Relaxed structures: In0.5625Ga0.4375As/In0.5625Al0.4375As0.125P0.875 on InP(001)

Each layer is strained to the substrate's lattice, and an alloy is one quasirandom cell.

A superlattice of the two layers (Al9As27Ga11In28P21), relaxed in r2SCAN:
96
Lattice="8.3226 0 0 0 8.3226 0 0 0 34.3169" pbc="T T T"
In 4.158 0.008 0.801
In 8.302 4.15 0.825
Ga 4.166 4.162 0.795
In 8.317 0.015 0.858
As 2.175 4.239 2.233
As 6.134 4.139 2.29
As 6.221 0.028 2.428
As 2.092 8.239 2.393
Ga 6.209 2.136 3.747
Ga 2.098 6.182 3.716
Ga 6.215 6.194 3.689
In 2.098 2.134 3.783
As 8.308 6.141 5.049
As 4.166 6.151 5.083
As 4.274 2.174 5.229
As 8.199 2.183 5.187
Ga 4.2 4.208 6.586
Ga 8.277 4.206 6.575
In 4.199 8.279 6.608
In 8.273 8.282 6.601
As 2.08 4.172 7.882
As 6.237 4.271 8.01
As 2.084 0.008 8.098
As 6.226 8.219 8.224
In 6.22 2.145 9.576
In 2.111 2.156 9.566
In 2.109 6.183 9.56
Ga 6.226 6.181 9.564
As 8.221 6.206 10.961
As 0.006 2.096 11.091
As 4.275 6.132 11.067
As 4.165 2.194 11.199
Ga 4.209 4.208 12.604
In 8.292 4.199 12.605
In 4.209 8.28 12.599
In 8.277 8.267 12.556
As 2.182 4.278 14.001
As 6.157 4.172 14.123
As 2.06 8.194 14.082
As 6.266 8.31 14.224
In 2.077 2.098 15.46
Ga 6.246 2.113 15.511
Ga 2.082 6.209 15.508
Ga 6.245 6.205 15.549
As 4.251 2.064 16.898
As 0.019 6.122 16.918
As 4.148 6.243 16.867
As 8.235 2.191 16.951
In 4.154 4.155 18.421
Al 8.32 4.155 18.426
In 8.29 8.316 18.394
In 4.198 8.312 18.454
P 1.977 4.062 19.796
P 6.34 4.182 19.75
P 6.258 8.304 19.923
As 2.068 0.095 19.966
In 6.262 2.14 21.274
Al 2.062 2.184 21.276
In 2.068 6.145 21.3
In 6.258 6.182 21.316
P 4.049 2.212 22.625
P 0.116 2.201 22.653
P 0.006 6.134 22.777
P 4.158 6.131 22.766
In 0.044 0.035 24.035
Al 0.034 4.137 24.047
In 4.117 0.048 24.057
Al 4.13 4.129 24.052
P 6.255 4.049 25.245
P 6.263 0.1 25.448
P 2.072 4.164 25.368
P 2.058 8.316 25.575
Al 2.017 2.131 26.687
Al 6.315 2.137 26.666
Al 2.06 6.187 26.733
In 6.27 6.174 26.712
As 4.169 2.114 27.89
P 0.002 2.204 28.006
P 4.056 6.21 28.018
P 0.114 6.124 28.124
In 0.013 0.037 29.428
In 4.157 0.004 29.415
Al 0.035 4.127 29.459
In 4.12 4.154 29.5
P 6.351 4.156 30.761
P 6.232 0.003 30.857
P 1.964 4.045 30.904
As 2.101 0.114 31.011
In 6.241 2.113 32.286
In 2.068 6.169 32.342
In 6.252 6.209 32.258
Al 2.075 2.162 32.369
P 0.083 2.078 33.673
P 4.075 2.202 33.717
P 8.29 6.251 33.744
P 4.19 6.13 33.764
